Relaxed crystal structures

KAlTe2 (C2/c), relaxed in HSE06+D3:
{"group": "C2/c", "cell": {"a": 11.611, "b": 11.623, "c": 15.764, "beta": 96.84}, "sites": [["K", "8f", 0.4888, 0.1575, 0.1094], ["K", "8f", 0.2353, 0.095, 0.6183], ["Al", "8f", 0.3943, 0.2083, 0.8453], ["Al", "8f", 0.1416, 0.0444, 0.3384], ["Te", "4e", 0, 0.9054, 0.25], ["Te", "4e", 0, 0.4265, 0.25], ["Te", "8f", 0.214, 0.4243, 0.0574], ["Te", "8f", 0.2598, 0.164, 0.2405], ["Te", "8f", 0.4588, 0.3298, 0.5561]]}

MgHgTe2 (R3m), relaxed in HSE06+D3:
{"group": "R3m", "cell": {"a": 4.539, "c": 21.989}, "sites": [["Mg", "3a", 0, 0, 0], ["Hg", "3a", 0, 0, 0.4981], ["Te", "3a", 0, 0, 0.3708], ["Te", "3a", 0, 0, 0.8748]]}

MgHgTe2 (I-42d), relaxed in HSE06+D3:
{"group": "I-42d", "cell": {"a": 6.387, "c": 12.876}, "sites": [["Mg", "4a", 0, 0, 0], ["Hg", "4b", 0, 0, 0.5], ["Te", "8d", 0.2427, 0.25, 0.125]]}

Mg2Ga2Te5 (P-3m1), relaxed in HSE06+D3:
{"group": "P-3m1", "cell": {"a": 4.151, "c": 16.961}, "sites": [["Mg", "2d", "1/3", "2/3", 0.1001], ["Ga", "2d", "1/3", "2/3", 0.6652], ["Te", "1a", 0, 0, 0], ["Te", "2d", "1/3", "2/3", 0.4047], ["Te", "2d", "1/3", "2/3", 0.8129]]}

MgGa2Te4 (P-3m1), relaxed in HSE06+D3:
{"group": "P-3m1", "cell": {"a": 4.159, "c": 13.609}, "sites": [["Mg", "1a", 0, 0, 0], ["Ga", "2d", "1/3", "2/3", 0.2945], ["Te", "2d", "1/3", "2/3", 0.1104], ["Te", "2d", "1/3", "2/3", 0.6188]]}
